Relaxed structures: P63/mmc InSe(0001) on P21/m Zn3Mo2O9(001)

4 cells of InSe(0001) on 1 of Zn3Mo2O9(001), with [1-100] along [010]; the film is strained by +1.7% and −4.1% in the plane and +0.8% along its normal. The learned potential PET-MAD placed the film on the substrate, for up to three pairs of terminations. DFT then relaxed up to 6 Å on each side of the interface, with the rest of the substrate held and the rest of the film rigid, and the same atoms of each slab alone.

The interface (24 In, 12 Mo, 54 O, 24 Se and 18 Zn atoms), relaxed in r2SCAN+rVV10:
132
Lattice="7.0909 0 0 0 7.7214 0 0 0 60.48" pbc="T T F"
O 5.316 3.381 7.352
O 1.771 4.559 7.428
Zn 3.543 3.959 7.508
Zn 7.089 3.959 7.51
O 5.312 0.161 8.478
Zn 5.316 2.074 8.782
O 0.332 2.291 8.781
O 3.212 2.291 8.783
O 3.875 5.458 8.994
O 6.758 5.463 8.988
Zn 1.77 5.648 9.03
O 1.772 7.57 9.185
Mo 5.315 6.405 9.421
Mo 1.772 1.564 9.523
O 5.317 2.199 10.749
O 1.774 5.049 10.91
O 5.317 6.798 11.131
O 1.771 1.802 11.258
Mo 5.318 2.426 12.483
Mo 1.773 5.428 12.62
O 5.318 4.16 12.777
Zn 5.318 6.088 12.951
O 0.34 6.386 13.06
O 3.205 6.386 13.06
O 3.886 1.674 13.226
O 6.75 1.674 13.226
Zn 1.773 1.994 13.186
O 1.773 3.917 13.529
Zn 0 0.067 14.707
Zn 3.545 0.067 14.707
O 5.318 7.024 14.661
O 1.773 0.83 14.753
O 5.318 3.938 15.885
Zn 5.318 5.861 16.228
O 0.341 6.18 16.188
O 3.205 6.18 16.188
O 3.886 1.468 16.354
O 6.751 1.468 16.354
Zn 1.773 1.767 16.463
O 1.773 3.695 16.637
Mo 5.318 2.427 16.794
Mo 1.773 5.428 16.931
O 5.318 5.999 18.164
O 1.773 1.165 18.321
O 5.318 2.796 18.512
O 1.773 5.683 18.668
Mo 5.318 6.253 19.902
Mo 1.773 1.534 20.039
O 5.318 0.266 20.196
Zn 5.318 2.194 20.369
O 0.34 2.492 20.479
O 3.205 2.492 20.479
O 3.886 5.502 20.644
O 6.75 5.502 20.644
Zn 1.773 5.821 20.604
O 1.773 0.023 20.947
O 5.318 3.13 22.079
Zn 0 3.894 22.125
Zn 3.545 3.894 22.125
O 1.773 4.658 22.172
O 5.318 0.044 23.304
O 0.338 2.294 23.597
O 3.209 2.296 23.599
Zn 5.319 1.974 23.661
O 3.891 5.292 23.788
O 6.747 5.293 23.788
Zn 1.774 5.58 23.887
O 1.776 7.514 23.852
Mo 5.319 6.26 24.211
Mo 1.774 1.49 24.27
O 5.319 2.038 25.61
O 1.775 5.245 25.802
O 5.321 6.668 25.922
O 1.772 1.601 26.018
Mo 5.319 2.297 27.348
Mo 1.776 5.403 27.546
O 5.324 4.045 27.602
Zn 5.325 5.977 27.724
Zn 1.771 1.856 27.924
O 0.258 6.217 28.044
O 3.3 6.208 28.042
O 3.833 1.616 28.062
O 6.803 1.612 28.063
O 1.769 3.769 28.199
Se 1.793 1.376 30.694
Se 5.346 7.154 30.651
Se 5.35 3.328 30.756
Se 1.813 5.266 30.866
In 4.121 1.364 31.965
In 0.564 3.294 32.026
In 4.157 5.268 32.049
In 0.52 7.202 32.013
In 4.114 1.377 34.776
In 0.571 3.306 34.801
In 4.122 5.249 34.811
In 0.563 7.186 34.797
Se 1.8 1.384 36.087
Se 5.346 3.315 36.087
Se 1.8 5.245 36.087
Se 5.346 7.175 36.087
Se 4.107 1.383 39.233
Se 0.562 3.313 39.233
Se 4.107 5.243 39.233
Se 0.562 7.174 39.233
In 1.791 1.382 40.526
In 5.336 3.313 40.526
In 1.791 5.243 40.526
In 5.336 7.173 40.526
In 1.785 1.384 43.314
In 5.331 3.315 43.314
In 1.785 5.245 43.314
In 5.331 7.175 43.314
Se 4.101 1.384 44.607
Se 0.556 3.315 44.607
Se 4.101 5.245 44.607
Se 0.556 7.175 44.607
Se 1.806 1.387 47.755
Se 5.351 3.317 47.755
Se 1.806 5.247 47.755
Se 5.351 7.178 47.755
In 4.122 1.386 49.046
In 0.576 3.316 49.046
In 4.122 5.247 49.046
In 0.576 7.177 49.046
In 4.134 1.384 51.838
In 0.589 3.314 51.838
In 4.134 5.245 51.838
In 0.589 7.175 51.838
Se 1.821 1.383 53.131
Se 5.367 3.313 53.131
Se 1.821 5.243 53.131
Se 5.367 7.174 53.131

The strained slab of P63/mmc InSe(0001) alone (24 In and 24 Se atoms), relaxed in r2SCAN+rVV10:
48
Lattice="7.0909 0 0 0 7.7214 0 0 0 35.84" pbc="T T F"
Se 1.811 1.381 6.711
Se 5.357 3.313 6.711
Se 1.811 5.244 6.711
Se 5.355 7.174 6.712
In 4.125 1.384 8.007
In 0.58 3.313 8.006
In 4.125 5.243 8.006
In 0.579 7.173 8.006
In 4.113 1.385 10.797
In 0.567 3.316 10.797
In 4.113 5.245 10.796
In 0.567 7.176 10.797
Se 1.8 1.386 12.085
Se 5.346 3.316 12.085
Se 1.8 5.246 12.085
Se 5.346 7.177 12.085
Se 4.107 1.384 15.232
Se 0.562 3.314 15.232
Se 4.107 5.245 15.232
Se 0.562 7.175 15.232
In 1.791 1.384 16.524
In 5.336 3.314 16.524
In 1.791 5.244 16.524
In 5.336 7.175 16.524
In 1.785 1.385 19.313
In 5.33 3.316 19.313
In 1.785 5.246 19.313
In 5.33 7.177 19.313
Se 4.101 1.385 20.605
Se 0.556 3.316 20.605
Se 4.101 5.246 20.605
Se 0.556 7.177 20.605
Se 1.806 1.388 23.754
Se 5.351 3.318 23.754
Se 1.806 5.249 23.754
Se 5.351 7.179 23.754
In 4.121 1.387 25.044
In 0.576 3.318 25.044
In 4.121 5.248 25.044
In 0.576 7.178 25.044
In 4.134 1.385 27.837
In 0.589 3.316 27.837
In 4.134 5.246 27.837
In 0.589 7.176 27.837
Se 1.821 1.384 29.129
Se 5.366 3.314 29.129
Se 1.821 5.245 29.129
Se 5.366 7.175 29.129

The interface (24 In, 12 Mo, 54 O, 24 Se and 18 Zn atoms), relaxed in r2SCAN+rVV10:
132
Lattice="7.0909 0 0 0 7.7214 0 0 0 60.48" pbc="T T F"
O 5.319 0.203 7.351
O 0.253 2.396 7.704
O 3.292 2.394 7.697
O 3.792 5.528 7.702
O 6.844 5.529 7.705
Zn 5.316 2.044 7.883
O 1.771 7.71 7.931
Zn 1.771 5.798 8.044
Mo 5.317 6.35 8.146
Mo 1.773 1.704 8.338
O 5.31 2.271 9.775
O 1.778 5.024 9.802
O 5.315 6.626 9.887
O 1.776 1.819 10.098
Mo 5.319 2.496 11.504
Mo 1.774 5.426 11.514
O 5.325 4.222 11.802
Zn 5.318 6.159 11.782
O 0.344 6.393 11.927
O 3.205 6.393 11.928
Zn 1.773 1.985 12.046
O 3.878 1.727 12.199
O 6.761 1.722 12.191
O 1.773 3.917 12.414
O 5.318 7.024 13.546
Zn 0 0.067 13.592
Zn 3.545 0.067 13.592
O 1.773 0.83 13.638
O 5.318 3.938 14.77
Zn 5.318 5.861 15.113
O 0.341 6.18 15.074
O 3.205 6.18 15.074
O 3.886 1.468 15.239
O 6.751 1.468 15.239
Zn 1.773 1.767 15.348
O 1.773 3.695 15.522
Mo 5.318 2.427 15.679
Mo 1.773 5.428 15.816
O 5.318 5.999 17.049
O 1.773 1.165 17.206
O 5.318 2.796 17.397
O 1.773 5.683 17.553
Mo 5.318 6.253 18.787
Mo 1.773 1.534 18.924
O 5.318 0.266 19.081
Zn 5.318 2.194 19.255
O 0.34 2.492 19.364
O 3.205 2.492 19.364
O 3.886 5.502 19.529
O 6.75 5.502 19.529
Zn 1.773 5.821 19.49
O 1.773 0.023 19.832
O 5.318 3.13 20.964
Zn 0 3.894 21.011
Zn 3.545 3.894 21.011
O 1.773 4.658 21.057
O 5.318 0.044 22.189
Zn 5.318 1.967 22.532
O 0.341 2.286 22.492
O 3.205 2.286 22.492
O 3.886 5.296 22.657
O 6.751 5.296 22.657
Zn 1.773 5.594 22.767
O 1.773 7.522 22.941
Mo 5.318 6.254 23.098
Mo 1.773 1.534 23.234
O 5.315 2.161 24.456
O 1.765 4.884 24.598
O 5.322 6.632 24.809
O 1.776 1.79 24.968
Mo 5.318 2.394 26.191
Mo 1.771 5.279 26.308
O 5.315 4.11 26.545
Zn 5.327 6.033 26.68
O 0.345 6.244 26.737
O 3.207 6.237 26.72
O 3.89 1.644 26.929
O 6.757 1.656 26.92
Zn 1.783 1.897 26.928
O 1.773 3.81 27.275
Zn 7.08 0.029 28.218
Zn 3.541 7.698 28.213
O 5.319 7.078 28.292
O 1.776 0.617 28.365
Se 3.181 2.833 30.662
Se 6.723 4.769 30.657
Se 6.709 0.95 30.825
Se 3.17 6.647 30.803
In 1.98 0.927 32.003
In 5.44 2.916 32.026
In 1.897 4.691 32.017
In 5.517 6.665 32.011
In 1.948 0.908 34.789
In 5.487 2.842 34.805
In 1.941 4.759 34.801
In 5.492 6.691 34.794
Se 6.72 0.904 36.087
Se 3.174 2.835 36.087
Se 6.72 4.765 36.087
Se 3.174 6.695 36.087
Se 1.936 0.903 39.233
Se 5.481 2.833 39.233
Se 1.936 4.763 39.233
Se 5.481 6.694 39.233
In 6.71 0.902 40.526
In 3.165 2.833 40.526
In 6.71 4.763 40.526
In 3.165 6.693 40.526
In 6.705 0.904 43.315
In 3.159 2.834 43.315
In 6.705 4.765 43.315
In 3.159 6.695 43.315
Se 1.93 0.904 44.607
Se 5.475 2.834 44.607
Se 1.93 4.765 44.607
Se 5.475 6.695 44.607
Se 6.725 0.906 47.755
Se 3.18 2.837 47.755
Se 6.725 4.767 47.755
Se 3.18 6.697 47.755
In 1.95 0.906 49.046
In 5.495 2.836 49.046
In 1.95 4.767 49.046
In 5.495 6.697 49.046
In 1.963 0.904 51.838
In 5.508 2.834 51.838
In 1.963 4.765 51.838
In 5.508 6.695 51.838
Se 6.741 0.902 53.131
Se 3.195 2.833 53.131
Se 6.741 4.763 53.131
Se 3.195 6.694 53.131

The interface (24 In, 12 Mo, 54 O, 24 Se and 18 Zn atoms), relaxed in r2SCAN+rVV10:
132
Lattice="7.0909 0 0 0 7.7214 0 0 0 60.48" pbc="T T F"
O 1.774 5.267 6.621
O 5.31 1.805 6.683
O 5.32 4.227 8.125
Mo 5.317 2.444 8.24
Mo 1.773 5.644 8.259
O 0.24 6.542 8.665
O 3.308 6.542 8.666
Zn 5.317 5.953 8.835
O 3.802 1.856 9.063
O 6.835 1.854 9.057
O 1.773 4.128 9.197
Zn 1.772 2.271 9.301
Zn 3.556 0.105 10.367
Zn 7.076 0.112 10.366
O 5.318 7.033 10.431
O 1.774 0.823 10.56
O 5.316 3.938 11.628
O 0.345 6.164 11.936
O 3.201 6.163 11.934
Zn 5.317 5.869 11.995
O 3.889 1.473 12.121
O 6.748 1.477 12.116
Zn 1.773 1.754 12.261
O 1.773 3.695 12.393
Mo 5.318 2.427 12.55
Mo 1.773 5.428 12.687
O 5.318 5.999 13.921
O 1.773 1.165 14.077
O 5.318 2.796 14.269
O 1.773 5.683 14.425
Mo 5.318 6.253 15.659
Mo 1.773 1.534 15.795
O 5.318 0.266 15.952
Zn 5.318 2.194 16.126
O 0.34 2.492 16.236
O 3.205 2.492 16.236
O 3.886 5.502 16.401
O 6.75 5.502 16.401
Zn 1.773 5.821 16.361
O 1.773 0.023 16.704
O 5.318 3.13 17.836
Zn 0 3.894 17.882
Zn 3.545 3.894 17.882
O 1.773 4.658 17.928
O 5.318 0.044 19.06
Zn 5.318 1.967 19.403
O 0.341 2.286 19.363
O 3.205 2.286 19.363
O 3.886 5.296 19.529
O 6.751 5.296 19.529
Zn 1.773 5.594 19.638
O 1.773 7.522 19.812
Mo 5.318 6.254 19.969
Mo 1.773 1.534 20.106
O 5.318 2.105 21.339
O 1.773 4.992 21.496
O 5.318 6.623 21.687
O 1.773 1.789 21.843
Mo 5.318 2.359 23.077
Mo 1.773 5.361 23.214
O 5.316 4.1 23.361
Zn 5.318 6.038 23.495
O 0.348 6.321 23.649
O 3.196 6.328 23.642
O 3.89 1.617 23.83
O 6.747 1.621 23.83
Zn 1.773 1.922 23.773
O 1.775 3.856 24.147
O 5.321 6.969 25.199
O 1.765 0.75 25.345
Zn 0.011 7.676 25.389
Zn 3.527 7.67 25.377
O 5.315 3.611 26.365
Zn 5.33 5.483 26.412
O 3.286 5.888 26.643
O 0.265 5.907 26.703
Zn 1.761 1.788 26.972
O 3.785 1.232 27.097
O 6.835 1.247 27.127
Mo 5.3 2.183 27.433
Mo 1.79 5.311 27.498
O 1.784 3.533 27.641
O 5.266 2.749 29.021
O 1.847 5.968 29.05
Se 3.402 0.032 31.417
Se 3.374 3.873 31.423
Se 6.898 5.793 31.432
Se 6.97 1.918 31.459
In 5.699 0.004 32.736
In 2.182 1.944 32.744
In 5.691 3.851 32.71
In 2.149 5.815 32.686
In 5.7 0.011 35.511
In 2.16 1.942 35.515
In 5.7 3.87 35.497
In 2.156 5.805 35.486
Se 3.387 0.011 36.793
Se 6.933 1.941 36.793
Se 3.387 3.872 36.793
Se 6.933 5.802 36.793
Se 5.694 0.009 39.939
Se 2.149 1.94 39.939
Se 5.694 3.87 39.939
Se 2.149 5.801 39.939
In 3.378 0.009 41.232
In 6.923 1.939 41.232
In 3.378 3.87 41.232
In 6.923 5.8 41.232
In 3.372 0.011 44.021
In 6.918 1.941 44.021
In 3.372 3.872 44.021
In 6.918 5.802 44.021
Se 5.688 0.011 45.313
Se 2.143 1.941 45.313
Se 5.688 3.872 45.313
Se 2.143 5.802 45.313
Se 3.393 0.013 48.461
Se 6.938 1.944 48.461
Se 3.393 3.874 48.461
Se 6.938 5.804 48.461
In 5.708 0.013 49.752
In 2.163 1.943 49.752
In 5.708 3.873 49.752
In 2.163 5.804 49.752
In 5.721 0.011 52.544
In 2.176 1.941 52.544
In 5.721 3.872 52.544
In 2.176 5.802 52.544
Se 3.408 0.009 53.837
Se 6.953 1.94 53.837
Se 3.408 3.87 53.837
Se 6.953 5.8 53.837
